Relaxed surfaces of AgGaO2 (Pna21)

Miller indices refer to the conventional cell with roughly a = 5.6 Å, b = 7.1 Å, c = 5.5 Å. A slab's termination, or an adsorbate's site, needn't be the most stable one. Unless it was free, the lattice is the bulk crystal's, which may come from another functional.

A (210) slab (32 Ag, 32 Ga and 64 O atoms), relaxed in r2SCAN with the first 52 atoms held:
128
Lattice="5.5044 0 0 0 30.7042 0 0 0 24.7316" pbc="T T F"
Ga 2.781 8.032 10.433
Ga 2.781 23.384 10.433
O 4.593 7.79 10.662
O 4.593 23.142 10.662
O 2.358 9.784 10.822
O 2.358 25.136 10.822
O 5.11 13.653 10.901
O 5.11 29.005 10.901
Ag 0.009 0.608 10.99
Ag 0.009 15.96 10.99
Ag 2.761 14.043 11.162
Ag 2.761 29.395 11.162
O 2.358 0.998 11.25
O 5.11 4.867 11.33
O 2.358 16.35 11.25
O 5.11 20.219 11.33
O 1.841 6.861 11.49
O 1.841 22.213 11.49
Ga 0.029 6.619 11.719
Ga 0.029 21.971 11.719
Ag 2.761 4.753 11.785
Ag 2.761 20.105 11.785
Ga 2.781 10.707 12.365
O 4.593 11.039 12.372
O 1.841 12.284 12.36
Ga 0.029 12.617 12.367
Ga 2.781 26.059 12.365
O 4.593 26.392 12.372
O 1.841 27.636 12.36
Ga 0.029 27.969 12.367
Ag 0.009 3.218 12.946
Ag 0.009 18.57 12.946
Ga 2.781 1.352 13.013
Ga 2.781 16.704 13.013
O 4.593 1.111 13.242
O 4.593 16.463 13.242
O 2.358 3.104 13.402
O 2.358 18.456 13.402
O 5.11 6.973 13.481
O 5.11 22.325 13.481
Ag 0.009 9.28 13.569
Ag 0.009 24.632 13.569
Ag 2.761 7.363 13.742
Ag 2.761 22.715 13.742
O 2.358 9.671 13.83
O 2.358 25.023 13.83
O 5.11 13.539 13.91
O 5.11 28.891 13.91
O 1.841 0.181 14.069
O 1.841 15.533 14.069
Ga 0.029 15.292 14.299
Ga 0.029 30.644 14.299
O 2.079 25.771 6.943
O 4.876 24.346 7.11
Ga 3.167 24.484 7.538
Ga 0.43 25.702 7.601
O 4.621 29.748 8.039
O 4.642 14.36 8.095
Ag 0.117 1.205 8.155
O 5.193 4.818 8.153
Ag 0.13 16.396 8.183
O 2.373 1.092 8.299
Ag 3.752 6.279 8.283
Ag 1.009 6.409 8.304
O 2.393 16.366 8.28
O 4.986 20.346 8.27
Ag 0.587 22.083 8.299
Ga 2.919 14.656 8.397
Ga 2.922 30.123 8.411
O 2.435 7.852 8.628
Ag 2.879 20.596 8.649
O 2.338 23.318 8.614
O 5.127 11.413 8.683
O 5.14 26.869 8.701
O 1.849 28.72 8.723
O 1.857 13.332 8.898
Ag 2.93 11.129 9.069
Ga 0.025 13.078 9.132
Ga 0.059 28.636 9.143
Ag 2.858 26.785 9.363
Ga 5.466 19.354 9.719
Ga 2.758 2.145 9.82
O 4.578 2.385 9.799
Ga 0.026 3.992 9.752
Ag 5.407 9.659 9.845
Ga 2.744 17.417 9.773
O 4.55 17.75 9.778
O 1.765 18.954 9.755
O 1.82 3.657 9.857
Ag 0.021 25.209 10.521
Ag 2.773 13.467 14.211
O 4.572 4.315 14.875
O 1.825 5.586 14.933
Ga 0.005 5.826 14.912
Ag 2.655 29.017 14.887
Ga 2.778 3.98 14.98
Ga 2.714 19.321 15.013
O 4.517 19.722 14.977
O 1.797 20.926 14.953
Ga 5.496 21.259 14.958
Ag 0.106 11.891 15.368
Ga 2.811 10.039 15.588
Ga 2.777 25.598 15.599
Ag 0.178 27.547 15.663
O 4.609 25.344 15.834
O 4.601 9.955 16.009
O 2.388 11.806 16.031
O 2.375 27.263 16.049
O 5.188 0.119 16.104
O 5.09 15.357 16.117
Ag 0.127 18.079 16.083
Ga 0.169 8.553 16.321
Ga 0.167 24.02 16.335
Ag 3.762 1.562 16.427
Ag 1 1.693 16.448
O 5.125 6.879 16.433
Ag 3.339 16.592 16.433
O 2.234 18.329 16.462
Ag 2.882 22.28 16.548
O 5.145 22.309 16.451
O 2.44 3.153 16.579
Ag 2.869 6.766 16.576
O 1.89 24.315 16.637
O 1.868 8.928 16.692
Ga 3.182 12.973 17.13
Ga 0.415 14.191 17.194
O 2.124 14.33 17.622
O 4.831 12.904 17.789
